Relaxed surfaces of Hf3BiC (Cmcm)

Miller indices refer to the conventional cell with roughly a = 3.5 Å, b = 11.9 Å, c = 9.0 Å. A slab's termination, or an adsorbate's site, needn't be the most stable one. Unless it was free, the lattice is the bulk crystal's, which may come from another functional.

A (130) slab (8 Bi, 8 C and 24 Hf atoms), relaxed in r2SCAN:
40
Lattice="8.0316 0 0 0 8.8439 0 0 0 24.1555" pbc="T T F"
Bi 2.362 6.633 7.169
Bi 1.027 2.211 7.833
Hf 7.754 4.98 7.923
Hf 5.161 6.633 7.893
Hf 7.754 8.286 7.923
C 5.672 4.437 8.2
C 5.672 8.829 8.2
Hf 3.468 0.49 8.598
Hf 6.029 2.211 8.552
Hf 3.468 3.932 8.598
Bi 0.104 6.633 10.221
Hf 3.053 6.633 10.323
Hf 5.656 4.88 10.472
Hf 5.656 8.386 10.472
C 3.443 4.429 10.822
C 3.443 8.837 10.822
Hf 1.272 0.506 11.068
Hf 3.91 2.211 11.12
Hf 1.272 3.916 11.068
Bi 6.912 2.211 11.268
Bi 5.744 6.633 12.887
Hf 0.714 6.633 13.036
Hf 3.352 4.928 13.088
Hf 3.352 8.338 13.088
C 1.181 0.007 13.333
C 1.181 4.415 13.333
Hf 7 0.458 13.684
Hf 7 3.964 13.684
Hf 1.571 2.211 13.832
Bi 4.52 2.211 13.935
Hf 1.156 4.912 15.558
Hf 6.627 6.633 15.604
Hf 1.156 8.354 15.558
C 6.984 0.015 15.955
C 6.984 4.407 15.955
Hf 4.901 0.558 16.233
Hf 4.901 3.864 16.233
Hf 7.495 2.211 16.262
Bi 3.597 6.633 16.322
Bi 2.262 2.211 16.986

A (011) slab (6 Bi, 6 C and 18 Hf atoms), relaxed in r2SCAN:
30
Lattice="3.5 0 0 0 15.0329 0 0 0 25.1048" pbc="T T F"
Hf 0 14.027 7.466
Hf 1.75 11.685 7.797
Bi 1.75 1.239 8.586
Bi 1.75 8.864 8.793
Hf 0 3.722 8.871
C 0 12.506 9
C 1.75 5.11 9.155
Hf 0 6.519 9.71
Hf 1.75 13.553 10.062
Hf 0 10.828 10.506
Hf 0 1.51 11.231
Hf 1.75 4.186 11.345
Hf 1.75 8.456 11.953
Bi 0 13.523 12.431
C 1.75 2.314 12.552
C 0 9.83 12.552
Bi 0 6.137 12.674
Hf 1.75 11.204 13.152
Hf 1.75 0.441 13.76
Hf 0 3.117 13.874
Hf 0 8.832 14.598
Hf 1.75 6.107 15.043
Hf 0 13.142 15.395
C 1.75 14.55 15.95
C 0 7.154 16.105
Hf 0 0.905 16.233
Bi 1.75 10.796 16.312
Bi 1.75 3.388 16.519
Hf 1.75 7.975 17.308
Hf 0 5.633 17.639

A (010) slab (12 Bi, 12 C and 36 Hf atoms), relaxed in r2SCAN with the first 32 atoms held:
60
Lattice="6.9999 0 0 0 8.8439 0 0 0 33.2344" pbc="T T F"
Hf 1.75 0.447 12.054
Hf 5.25 0.447 12.054
Hf 1.75 3.975 12.054
Hf 5.25 3.975 12.054
Bi 1.75 6.633 13.578
Bi 5.25 6.633 13.578
Bi 0 2.211 13.754
Bi 3.5 2.211 13.754
Hf 0 4.869 15.278
Hf 3.5 4.869 15.278
Hf 0 8.397 15.278
Hf 3.5 8.397 15.278
Hf 1.75 2.211 16.176
Hf 5.25 2.211 16.176
C 1.75 0 16.705
C 5.25 0 16.705
C 1.75 4.422 16.705
C 5.25 4.422 16.705
Hf 1.75 6.633 17.234
Hf 5.25 6.633 17.234
Hf 0 0.447 18.132
Hf 3.5 0.447 18.132
Hf 0 3.975 18.132
Hf 3.5 3.975 18.132
Bi 0 6.633 19.656
Bi 3.5 6.633 19.656
Bi 1.75 2.211 19.832
Bi 5.25 2.211 19.832
Hf 1.75 4.869 21.357
Hf 5.25 4.869 21.357
Hf 1.75 8.397 21.357
Hf 5.25 8.397 21.357
Bi 1.743 2.211 7.546
Bi 5.258 2.211 7.546
Bi 0 6.633 7.588
Hf 1.756 4.867 9.217
Hf 5.244 4.867 9.217
Hf 1.756 8.399 9.217
Hf 5.244 8.399 9.217
Hf 0 2.211 10.084
Hf 3.5 2.211 10.079
C 0 0.025 10.604
C 3.5 0.018 10.615
C 0 4.397 10.604
C 3.5 4.404 10.615
Hf 0 6.633 11.122
Hf 3.5 6.633 11.131
Hf 0.008 2.211 22.268
Hf 3.492 2.211 22.268
C 0.002 4.442 22.805
C 3.497 4.442 22.806
C 0.002 8.824 22.805
C 3.497 8.824 22.806
Hf 3.54 6.633 23.357
Hf 6.96 6.633 23.357
Hf 5.25 0.496 24.121
Hf 5.25 3.926 24.121
Hf 1.75 0.471 24.154
Hf 1.75 3.951 24.154
Bi 1.749 6.633 25.794

A (131) slab (20 Bi, 20 C and 60 Hf atoms), relaxed in r2SCAN:
100
Lattice="9.5112 0 0 -3.8638 15.5915 0 0 0 27.6868" pbc="T T F"
C 0.124 0.481 7.878
Bi 1.054 5.168 8.026
Bi -0.93 12.848 8.017
Hf -0.164 2.468 8.244
Hf -2.109 10.106 8.257
Bi 5.668 4.806 8.487
Bi 3.699 12.561 8.451
Hf 2.05 0.083 8.565
Hf 0.093 8.051 8.613
Hf 3.246 6.962 8.711
Hf 1.257 14.733 8.731
C 4.08 1.058 8.842
C 2.17 8.831 8.863
Hf 3.012 3.054 9.11
Hf 1.085 10.857 9.088
Hf 6.084 2.03 9.21
Hf 4.192 9.817 9.196
Hf 4.516 15.423 9.406
Hf 6.505 7.648 9.603
C 8.186 2.047 10.073
C 6.268 9.833 10.127
Hf 6.102 12.037 10.545
Hf 8.005 4.278 10.577
Hf 0.763 2.125 11.101
Hf -1.136 9.891 11.065
Hf 3.849 1.003 11.161
Bi -0.507 6.955 11.205
Hf 1.929 8.825 11.158
Bi -2.492 14.749 11.192
C 2.824 3.043 11.34
C 0.903 10.878 11.336
Bi 4.26 6.844 11.38
Hf -0.179 12.876 11.433
Bi 2.351 14.661 11.368
Hf 4.907 3.964 11.525
Hf 1.748 5.04 11.459
Hf 2.984 11.786 11.508
Hf 7.16 1.856 12.127
Hf 5.226 9.645 12.137
C 6.931 4.089 12.587
C 5.002 11.884 12.571
Hf 6.725 6.31 13.088
Hf 4.786 14.103 13.097
Hf -2.433 11.98 13.533
Hf 2.594 3.078 13.627
Hf -0.501 4.164 13.55
Hf 0.664 10.906 13.604
Bi 0.122 1.254 13.785
Bi -1.792 9.063 13.776
C -0.395 12.897 13.832
Bi 4.881 1.14 13.902
C 1.534 5.088 13.855
Bi 2.932 8.922 13.91
Hf 0.475 7.079 14.082
Hf 1.641 13.821 14.136
Hf -1.454 14.907 14.06
Hf 3.573 6.005 14.154
Hf 5.865 3.882 14.59
Hf 3.926 11.675 14.599
C 5.649 6.101 15.116
C 3.72 13.896 15.1
Hf 5.425 8.34 15.549
Hf 7.355 0.538 15.56
Hf 7.667 6.199 16.179
Hf -0.608 12.945 16.228
Hf 5.744 14.02 16.162
Bi 8.3 3.324 16.319
Hf 1.318 5.109 16.253
Bi 6.391 11.141 16.307
C -1.684 14.942 16.347
C 0.236 7.107 16.351
Hf 1.155 1.391 16.526
Bi 3.632 3.236 16.495
Hf -0.789 9.16 16.529
Bi 1.646 11.03 16.482
Hf 4.24 0.269 16.586
Hf 2.275 8.094 16.622
Hf 4.549 5.948 17.142
Hf 2.646 13.707 17.11
C 6.329 0.346 17.613
C 4.383 8.152 17.559
Hf 4.146 10.337 18.084
Hf 6.135 2.562 18.28
Hf 8.431 0.363 18.477
Hf 6.459 8.168 18.49
Hf 0.055 7.128 18.599
Hf -1.872 14.931 18.576
C 0.924 1.336 18.845
C -1.03 9.154 18.824
Hf -0.118 3.252 18.956
Hf -2.106 11.023 18.976
Hf 2.954 2.31 19.122
Hf 1.047 9.934 19.074
Bi 6.952 5.423 19.236
Bi 4.983 13.179 19.199
Hf 3.249 7.879 19.43
Hf 1.304 15.517 19.443
Bi 2.07 5.137 19.67
Bi 0.085 12.817 19.661
C 4.88 1.912 19.808

A (023) slab (8 Bi, 8 C and 24 Hf atoms), relaxed in r2SCAN with the first 13 atoms held:
40
Lattice="3.5 0 0 1.75 20.266 0 0 0 26.4743" pbc="T T F"
Bi 3.5 7.159 11.209
C 1.75 3.539 11.911
Bi 1.75 20.185 12.612
Hf 3.5 10.449 12.805
Hf 3.5 4.628 12.936
Hf 3.5 14.928 13.017
C 1.75 16.407 13.237
Hf 1.75 7.919 13.539
Hf 3.5 17.885 13.458
Hf 1.75 2.098 13.669
Bi 1.75 12.628 13.862
C 3.5 9.008 14.563
Bi 1.75 5.388 15.265
Hf 1.75 19.89 7.731
Hf 3.5 17.522 8.273
Bi 1.75 2.061 8.37
C 1.75 18.471 9.367
Bi 3.5 14.777 9.717
Hf 1.75 4.838 10.266
Hf 3.5 19.631 10.289
Hf 1.75 9.595 10.518
C 3.5 11.031 10.511
Hf 3.5 2.413 10.858
Hf 1.75 12.491 10.869
Hf 1.75 16.957 11.027
Hf 1.75 15.903 15.441
Hf 3.5 0.135 15.603
Hf 1.75 10.12 15.627
C 1.75 1.572 15.959
Hf 3.5 3.055 16.145
Hf 3.5 13.278 16.224
Hf 3.5 7.522 16.275
Bi 3.5 18.12 16.694
C 1.75 14.447 17.128
Bi 3.5 10.788 18.12
Hf 1.75 5.439 18.195
Hf 3.5 15.456 18.212
C 3.5 6.857 18.584
Hf 1.75 8.317 18.597
Hf 1.75 13.194 18.875

A (112) slab (16 Bi, 16 C and 48 Hf atoms), relaxed in r2SCAN:
80
Lattice="11.2789 0 0 -2.1722 12.4622 0 0 0 25.7079" pbc="T T F"
Bi 0.543 9.235 7.746
Bi 1.791 3.544 7.785
C 4.503 6.656 8.096
Bi 5.005 10.318 8.125
C 8.91 12.293 8.072
Hf 3.95 1.63 8.361
Hf 3.086 8.067 8.494
Hf 7.22 0.744 8.868
Hf 10.581 1.659 8.859
Hf -0.476 12.005 8.911
Bi 6.272 3.517 8.975
Hf 0.5 6.165 9.019
Hf 6.215 7.49 8.957
Hf 9.309 8.029 9.019
Hf 8.676 5.184 9.105
Hf 7.589 11.137 9.149
Hf 3.737 5.227 9.374
Hf 2.522 11.438 9.407
C 9.061 0.579 10.142
C 3.373 0.619 10.187
C 2.319 6.836 10.197
C 7.981 6.824 10.346
Hf 1.959 2.223 10.805
Bi -0.415 3.984 10.77
Bi -1.502 10.222 10.935
Hf 0.924 8.518 10.952
Hf 5.219 1.511 11.265
Hf 8.299 2.444 11.338
Hf 4.143 7.56 11.488
Hf 6.593 5.623 11.615
Hf 7.285 8.56 11.606
Hf 5.45 11.929 11.583
Hf 10.764 0.397 11.714
Hf 9.761 6.592 11.754
Bi 4.107 4.118 12.116
Hf 1.601 5.821 12.135
Bi 3.124 10.243 12.065
Hf 0.582 12.062 12.057
C 1.285 1.2 12.798
C 6.914 1.279 12.759
C 0.219 7.449 12.91
C 5.869 7.369 12.949
Hf -0.097 2.828 13.573
Bi 8.676 4.531 13.592
Bi 7.487 10.867 13.643
Hf -1.25 9.049 13.65
Hf 3.022 2.057 13.954
Hf 2.019 8.251 13.994
Hf 5.498 0.088 14.102
Hf 6.19 3.026 14.093
Hf 5.161 9.181 14.125
Hf 8.64 1.088 14.22
Hf 4.484 6.205 14.37
Hf 7.564 7.137 14.443
Hf 0.58 0.131 14.756
Bi 0.834 10.889 14.773
Bi 1.919 4.664 14.938
Hf -0.455 6.426 14.902
C 4.802 1.825 15.362
C 10.464 1.812 15.511
C 9.41 8.03 15.521
C 3.722 8.069 15.566
Hf 9.046 3.422 16.334
Hf 8.089 9.673 16.301
Hf 4.107 3.464 16.603
Hf 3.022 9.973 16.559
Hf 3.474 0.619 16.689
Hf 1.004 2.483 16.689
Bi 6.511 5.132 16.733
Hf 6.568 1.159 16.751
Hf 2.202 6.989 16.849
Hf 5.563 7.904 16.84
Hf -0.192 9.106 16.796
Hf 9.697 0.581 17.214
Hf 8.833 7.019 17.347
C 8.28 1.992 17.612
C 1.701 8.817 17.636
Bi 5.606 10.793 17.583
Bi -0.287 5.104 17.923
Bi -1.211 11.876 17.962

A (021) slab (6 Bi, 6 C and 18 Hf atoms), relaxed in r2SCAN with the first 14 atoms held:
30
Lattice="3.5 0 0 1.75 10.7312 0 0 0 30.2767" pbc="T T F"
Hf 1.75 8.062 12.356
Hf 1.75 2.801 12.509
Bi 3.5 10.479 12.758
Hf 3.5 5.363 13.122
C 3.5 3.241 13.938
Hf 3.5 1.119 14.754
Bi 1.75 6.735 15.118
Hf 1.75 3.681 15.367
Hf 3.5 9.152 15.52
C 1.75 10.328 16.443
Hf 1.75 0.773 17.365
Hf 3.5 6.244 17.518
Bi 3.5 3.19 17.767
Hf 1.75 8.806 18.131
Hf 1.75 9.954 7.612
Hf 1.75 1.558 8.017
C 3.5 10.426 9.034
Hf 3.5 8.344 9.745
Bi 3.5 3.29 9.892
Hf 3.5 0.258 10.364
Hf 1.75 5.705 10.579
C 3.5 6.872 11.429
C 1.75 6.696 18.957
Hf 1.75 4.541 19.765
Bi 3.5 10.048 20.302
Hf 3.5 1.779 20.377
Hf 3.5 7.028 20.381
C 1.75 2.852 21.426
Hf 3.5 4.048 22.198
Bi 1.75 6.457 22.823

A (043) slab (10 Bi, 10 C and 30 Hf atoms), relaxed in r2SCAN with the first 20 atoms held:
50
Lattice="3.5 0 0 1.75 25.4037 0 0 0 26.5088" pbc="T T F"
Hf 1.75 22.274 11.316
Bi 3.5 19.825 11.398
Hf 1.75 4.934 11.732
Hf 3.5 7.566 11.828
C 3.5 23.609 11.988
Hf 1.75 14.248 12.149
Hf 3.5 16.88 12.244
Bi 1.75 1.989 12.578
Hf 1.75 24.944 12.661
C 3.5 5.647 13.046
Hf 3.5 11.753 13.432
Bi 1.75 9.304 13.514
Hf 1.75 19.817 13.848
Hf 3.5 22.449 13.944
C 1.75 13.088 14.104
Hf 3.5 3.728 14.265
Hf 1.75 6.36 14.36
Bi 1.75 16.872 14.694
Hf 3.5 14.424 14.777
C 3.5 20.53 15.162
Hf 3.5 0.47 7.638
Hf 1.75 2.828 7.559
C 1.75 1.221 8.94
Bi 3.5 4.931 9.063
Hf 1.75 7.429 9.383
Hf 3.5 15.557 9.631
C 3.5 8.795 9.819
Hf 1.75 17.931 9.801
Hf 3.5 24.716 10.046
Hf 3.5 2.047 10.125
Bi 3.5 12.56 10.245
Hf 1.75 10.068 10.616
C 1.75 16.14 10.984
Hf 1.75 1.15 15.43
Bi 1.75 24.11 15.834
Hf 3.5 9.166 15.946
Hf 1.75 11.896 16.032
C 3.5 2.419 16.237
Hf 3.5 18.596 16.393
Hf 1.75 21.163 16.49
Hf 1.75 3.763 16.716
Bi 3.5 6.224 16.94
C 1.75 9.978 17.178
Hf 1.75 15.991 17.518
Bi 3.5 13.541 17.956
C 3.5 17.243 18.336
Hf 1.75 8.219 18.42
Hf 3.5 10.575 18.529
Hf 1.75 18.569 18.869
Bi 3.5 21.054 19.001

A (010) slab (6 Bi, 6 C and 18 Hf atoms), relaxed in r2SCAN:
30
Lattice="3.5 0 0 0 8.8439 0 0 0 33.0585" pbc="T T F"
Bi 0 2.211 7.385
Hf 0 4.893 9.104
Hf 0 8.373 9.104
Hf 1.75 2.211 9.932
C 1.75 0.017 10.445
C 1.75 4.405 10.445
Hf 1.75 6.633 10.977
Hf 0 0.429 11.904
Hf 0 3.993 11.904
Bi 0 6.633 13.415
Bi 1.75 2.211 13.583
Hf 1.75 4.861 15.102
Hf 1.75 8.405 15.102
Hf 0 2.211 16.013
C 0 0 16.529
C 0 4.422 16.529
Hf 0 6.633 17.045
Hf 1.75 0.439 17.957
Hf 1.75 3.983 17.957
Bi 1.75 6.633 19.476
Bi 0 2.211 19.643
Hf 0 4.85 21.155
Hf 0 8.415 21.155
Hf 1.75 2.211 22.081
C 1.75 4.439 22.614
C 1.75 8.827 22.614
Hf 1.75 6.633 23.126
Hf 0 0.471 23.955
Hf 0 3.951 23.955
Bi 0 6.633 25.674

A (001) slab (4 Bi, 4 C and 12 Hf atoms), relaxed in r2SCAN with the first 10 atoms held:
20
Lattice="3.5 0 0 1.75 6.0781 0 0 0 30.9236" pbc="T T F"
Hf 3.5 0.529 11.922
Bi 1.75 2.951 11.922
Hf 3.5 4.651 13.686
C 0 0 14.133
Hf 1.75 1.427 14.58
Bi 3.5 3.127 16.344
Hf 1.75 5.549 16.344
Hf 1.75 1.427 18.108
C 0 0 18.555
Hf 3.5 4.651 19.002
Bi 3.5 3.086 7.281
Hf 1.75 5.568 7.676
Hf 1.749 1.455 9.225
C 1.75 6.072 9.745
Hf 3.5 4.639 10.129
Hf 3.501 0.512 20.782
Bi 1.75 2.98 20.765
Hf 3.5 4.695 22.606
C 3.5 0.054 23.111
Hf 1.751 1.491 23.328

A (131) slab (10 Bi, 10 C and 30 Hf atoms), relaxed in r2SCAN with the first 16 atoms held:
50
Lattice="8.0316 0 0 2.2878 9.232 0 0 0 27.1833" pbc="T T F"
Hf 5.68 6.636 11.568
C 3.456 6.952 12.071
Hf 9.264 7.268 12.575
Hf 3.856 8.971 13.037
Hf 3.392 2.497 13.093
C 1.168 1.956 13.34
Bi 6.833 8.897 13.285
Bi 5.822 4.248 13.395
Hf 6.976 1.416 13.587
Hf 8.799 4.173 13.643
Hf 3.392 5.877 14.105
C 9.2 6.192 14.609
Hf 6.976 6.508 15.112
Hf 1.104 1.737 15.63
Hf 9.6 8.211 15.574
Bi 4.545 8.137 15.822
Bi 0.999 1.393 7.578
Hf 5.724 8.875 7.739
Bi 2.441 5.876 7.962
Hf 5.975 1.249 8.104
Hf 7.817 4.014 8.208
C 5.726 3.453 8.356
Hf 3.481 2.88 8.58
Hf 5.25 5.655 8.658
Hf 7.901 7.373 9.062
C 5.723 7.687 9.584
Hf 3.543 8.065 10.031
Hf 3.911 0.499 10.558
Hf 5.679 3.225 10.644
Bi 6.904 0.403 10.699
C 3.449 2.722 10.828
Bi 8.157 5.019 10.861
Hf 1.255 2.155 10.961
Hf 3.065 4.966 11.012
C 6.928 1.204 15.845
Hf 4.705 0.693 16.024
Bi 3.494 3.52 15.988
Hf 6.535 3.419 16.09
Hf 9.152 5.118 16.611
C 6.955 5.462 17.137
Hf 4.758 5.81 17.769
Hf 7.461 7.505 17.992
Hf 6.895 1.01 18.062
C 4.715 0.45 18.342
Hf 4.916 9.099 18.478
Hf 4.253 2.654 18.622
Bi 2.204 7.309 18.675
Hf 7.064 4.246 18.968
Bi 1.32 2.39 19.207
C 5.064 4.443 19.308

A (012) slab (10 Bi, 10 C and 30 Hf atoms), relaxed in r2SCAN with the first 16 atoms held:
50
Lattice="3.5 0 0 0 25.8711 0 0 0 25.3287" pbc="T T F"
Hf 0 22.589 10.767
Hf 0 16.812 11.494
Bi 1.75 24.865 11.595
Bi 0 12.095 11.656
Hf 1.75 20.148 11.757
Hf 1.75 14.371 12.484
Hf 1.75 6.907 12.597
C 0 8.401 12.664
Hf 1.75 9.894 12.732
C 0 21.336 12.664
Hf 1.75 2.43 12.845
Hf 1.75 22.524 13.572
Bi 0 4.706 13.673
Bi 1.75 17.807 13.733
Hf 0 25.86 13.834
Hf 0 20.083 14.561
Bi 0 0.828 7.316
Hf 1.75 8.87 7.833
C 0 10.106 8.387
C 0 22.969 8.425
Hf 1.75 3.012 8.517
Hf 1.75 21.543 8.564
Hf 1.75 24.479 8.624
Hf 1.75 16.648 8.782
Bi 1.75 6.311 9.301
Hf 1.75 11.251 9.383
Bi 0 19.123 9.363
Hf 0 14.389 9.624
Hf 0 8.683 10.397
Hf 0 1.213 10.491
C 1.75 2.685 10.619
C 1.75 15.607 10.639
Hf 0 4.223 10.691
Hf 0 12.579 14.638
C 1.75 1.195 14.69
C 1.75 14.116 14.709
Hf 0 15.589 14.837
Hf 0 8.119 14.932
Hf 0 2.413 15.705
Hf 1.75 5.551 15.945
Bi 1.75 10.49 16.028
Bi 0 23.549 15.966
Hf 1.75 0.153 16.546
Hf 1.75 18.194 16.705
Hf 1.75 13.789 16.811
Hf 1.75 21.13 16.765
C 0 6.696 16.942
C 0 19.704 16.904
Hf 1.75 7.931 17.495
Bi 0 15.974 18.012
